Relaxed point defects in HfTaC (Pnma)

Each is one defect in a periodic cell, named by the atoms that it adds and removes. Nearby atoms may have rearranged, and its site needn't be the most stable one. Unless it was free, the lattice is the bulk crystal's, which may come from another functional.

One interstitial S atom (C24Hf24STa24), relaxed in r2SCAN with the lattice free:
73
Lattice="0.0338 0 10.2326 -0.0169 9.6577 -5.1163 -10.9868 0 5.08" pbc="T T T"
Ta -0.381 8.83 -3.804
C -4.202 8.86 -2.474
Ta -5.136 7.248 -1.306
Hf -2.349 8.846 -1.181
Hf -2.343 5.629 -1.147
C -9.65 8.825 -0.077
C -1.292 4.039 0.109
C -1.322 7.236 0.073
C -1.278 0.812 0.242
Hf -8.641 7.23 1.121
Ta -0.363 8.807 1.164
Ta -0.364 2.452 1.313
Ta -5.863 5.638 1.254
Ta -0.367 5.648 1.278
Ta -5.884 8.844 1.26
Hf -3.165 0.812 1.405
Hf -3.145 4.046 1.422
Hf -3.182 7.228 1.395
C -6.801 4.029 2.424
C -6.801 7.24 2.431
C -4.185 2.422 2.642
C -4.182 8.868 2.634
C -4.181 5.639 2.652
Hf -7.819 2.423 3.67
Hf -7.814 5.631 3.667
Hf -7.815 8.85 3.665
Ta -5.133 0.812 3.801
Ta -10.585 4.045 3.834
Ta -5.119 4.034 3.811
Ta -10.603 7.231 3.784
Ta -5.12 7.238 3.816
Hf -2.332 2.436 3.935
Hf -2.327 5.653 3.969
Hf -2.389 8.829 4.034
C -1.314 0.812 5.031
C -9.633 2.457 5.039
C -9.667 5.637 4.972
C -9.644 8.853 4.953
C -1.305 4.046 5.189
C -1.275 7.243 5.226
Hf -8.599 0.812 6.249
Hf -8.624 4.052 6.237
Hf -8.628 7.241 6.213
Ta -0.346 2.475 6.28
Hf -3.283 0.812 6.414
Ta -5.867 2.438 6.376
Ta -5.846 5.644 6.371
Ta -0.35 5.634 6.394
Ta -5.844 8.853 6.378
Hf -3.165 4.055 6.512
Hf -3.129 7.236 6.538
C -6.781 0.812 7.545
C -6.785 4.042 7.547
C -6.784 7.253 7.541
S -1.284 0.812 7.716
C -4.166 2.414 7.75
C -4.164 5.643 7.768
Hf -7.798 2.432 8.781
Hf -7.797 5.651 8.783
Hf -7.802 8.859 8.786
Ta -10.566 0.812 8.911
Ta -5.127 0.812 8.935
Ta -5.103 4.044 8.933
Ta -10.586 4.052 8.9
Ta -10.568 7.237 8.95
Hf -2.372 2.453 9.15
C -9.627 2.429 10.07
C -9.65 5.645 10.089
Hf -8.597 0.812 11.329
Hf -8.611 4.041 11.33
Ta -5.828 2.429 11.495
C -6.769 0.812 12.649
Ta -10.46 0.812 14.236
